Relaxed surfaces of Sr2HgSnLiBi (P3m1)

Miller indices refer to the conventional cell with roughly a = 4.9 Å, c = 8.2 Å. A slab's termination, or an adsorbate's site, needn't be the most stable one. Unless it was free, the lattice is the bulk crystal's, which may come from another functional.

A (0001) slab (4 Bi, 4 Hg, 4 Li, 4 Sn and 8 Sr atoms), relaxed in r2SCAN with the first 10 atoms held:
24
Lattice="4.8695 0 0 0 8.4342 0 0 0 32.9763" pbc="T T F"
Bi 0 2.811 14.279
Bi 2.435 7.029 14.279
Li 2.435 1.406 14.419
Li 0 5.623 14.419
Sr 0 0 16.488
Sr 2.435 4.217 16.488
Sn 2.435 1.406 18.585
Sn 0 5.623 18.585
Hg 0 2.811 18.861
Hg 2.435 7.029 18.861
Sr 0 8.378 8.118
Sn 2.435 1.436 9.705
Sn 0 5.605 9.776
Hg 0 2.856 9.945
Hg 2.435 6.996 10.195
Sr 2.435 4.196 12.077
Sr 0 0.013 12.18
Sr 2.435 4.148 20.861
Sr 0 0.095 20.967
Li 0 5.72 22.817
Bi 2.435 6.995 22.822
Bi 0 2.852 23.325
Li 2.435 1.202 23.582
Sr 2.435 4.471 24.828

A (11-24) slab (7 Bi, 7 Hg, 7 Li, 7 Sn and 14 Sr atoms), relaxed in r2SCAN with the first 18 atoms held:
42
Lattice="8.4342 0 0 0 13.1179 0 0 0 25.3917" pbc="T T F"
Bi 7.029 2.613 11.027
Sr 0 5.901 11.036
Sn 1.406 9.113 10.962
Li 1.406 2.707 11.132
Sr 0 12.5 11.081
Hg 7.029 9.298 11.167
Sn 5.623 7.305 12.593
Bi 2.811 0.805 12.658
Sr 4.217 4.093 12.668
Sr 4.217 10.692 12.713
Li 5.623 0.899 12.763
Hg 2.811 7.49 12.798
Sn 1.406 5.498 14.225
Sr 0 2.285 14.299
Sr 0 8.885 14.344
Bi 7.029 12.115 14.289
Hg 7.029 5.683 14.429
Li 1.406 12.21 14.394
Sn 1.469 12.779 7.382
Li 1.412 6.04 7.844
Bi 7.167 6.17 7.756
Sr 8.151 9.373 7.89
Sr 0.182 2.888 7.968
Hg 7.226 12.665 8.063
Li 5.668 4.36 9.228
Sn 5.423 10.894 9.324
Hg 2.572 11.08 9.323
Bi 2.885 4.375 9.427
Sr 4.433 7.538 9.409
Sr 4.113 1.055 9.464
Sr 4.1 0.591 15.899
Sr 4.382 7.17 15.921
Bi 2.869 10.35 15.949
Sn 5.446 3.757 15.96
Hg 2.603 3.859 16.181
Li 5.653 10.388 16.157
Hg 7.23 2.069 17.342
Sr 0.144 11.87 17.409
Sr 8.187 5.306 17.511
Bi 7.156 8.502 17.573
Li 1.403 8.74 17.606
Sn 1.502 1.899 17.883
